Relaxed structures from a DFT study of the Σ51 (551)[1-10] symmetric tilt grain boundary in rock-salt MgO

They can include metastable forms and reference structures, such as a clean host or a free molecule. Learned potentials proposed many of the starting structures, and made any amorphous part.

One form of the boundary (50 Mg and 50 O atoms), relaxed in r2SCAN:
100
Lattice="2.9725 0 0 1.4863 10.614 0 -1.4863 2.865 30.3806" pbc="T T T"
O 1.486 0 0
Mg 2.973 8.541 0.311
O 2.973 6.454 0.597
Mg 2.973 4.367 0.87
O 2.973 2.288 1.162
Mg 0 0.205 1.481
O 1.486 8.741 1.787
Mg 1.486 6.669 2.065
O 1.486 4.577 2.338
Mg 1.486 2.478 2.622
O 1.486 0.419 2.943
Mg 2.973 8.971 3.273
O 2.973 6.864 3.547
Mg 2.973 4.78 3.786
O 2.973 2.706 4.094
Mg 0 0.62 4.467
O 1.486 9.181 4.751
Mg 1.486 7.11 5.009
O 1.486 4.921 5.268
Mg 1.486 2.851 5.505
O 1.486 0.841 5.853
Mg 2.973 9.493 6.255
O 2.973 7.367 6.45
Mg 2.973 5.018 6.695
O 0 2.907 7.184
Mg 1.486 1.612 7.69
Mg 1.486 7.52 7.822
O 1.486 9.601 7.9
O 1.486 5.462 8.006
Mg 2.973 5.573 9.255
Mg 2.973 9.652 9.315
O 2.973 7.54 9.422
O 1.486 1.25 9.748
Mg 1.486 3.131 10.353
O 1.486 5.142 10.629
Mg 1.486 7.465 10.803
O 1.486 9.494 11.001
Mg 1.486 11.494 11.19
O 0 2.963 11.662
Mg 0 5.071 12.06
O 2.973 7.16 12.27
Mg 2.973 9.288 12.47
O 2.973 11.334 12.784
Mg 1.486 2.744 13.174
O 1.486 4.842 13.481
Mg 1.486 6.968 13.728
O 1.486 9.049 13.976
Mg 1.486 11.114 14.258
O 0 2.565 14.619
Mg 0 4.642 14.945
O 0 6.739 15.19
Mg 2.973 8.837 15.436
O 2.973 10.914 15.761
Mg 1.486 2.365 16.122
O 1.486 4.43 16.405
Mg 1.486 6.511 16.653
O 1.486 8.637 16.9
Mg 1.486 10.735 17.206
O 0 2.145 17.596
Mg 0 4.191 17.91
O 0 6.319 18.11
Mg 2.973 8.408 18.321
O 2.973 10.516 18.719
Mg 1.486 1.985 19.191
O 1.486 3.985 19.38
Mg 1.486 6.014 19.578
O 1.486 8.337 19.751
Mg 1.486 10.348 20.028
O 1.486 12.229 20.633
O 0 5.939 20.959
Mg 0 3.827 21.066
Mg 0 7.906 21.125
O 1.486 8.017 22.375
O 1.486 3.878 22.481
Mg 1.486 5.959 22.559
Mg 1.486 11.867 22.69
O 2.973 10.572 23.196
Mg 0 8.461 23.686
O 0 6.112 23.93
Mg 0 3.986 24.125
O 1.486 12.638 24.527
Mg 1.486 10.628 24.876
O 1.486 8.558 25.113
Mg 1.486 6.369 25.372
O 1.486 4.298 25.629
Mg 2.973 12.859 25.914
O 0 10.773 26.286
Mg 0 8.699 26.595
O 0 6.615 26.834
Mg 0 4.508 27.108
O 1.486 13.06 27.438
Mg 1.486 11.001 27.758
O 1.486 8.902 28.043
Mg 1.486 6.81 28.316
O 1.486 4.738 28.594
Mg 2.973 13.274 28.899
O 0 11.191 29.219
Mg 0 9.112 29.511
O 0 7.025 29.784
Mg 0 4.938 30.07
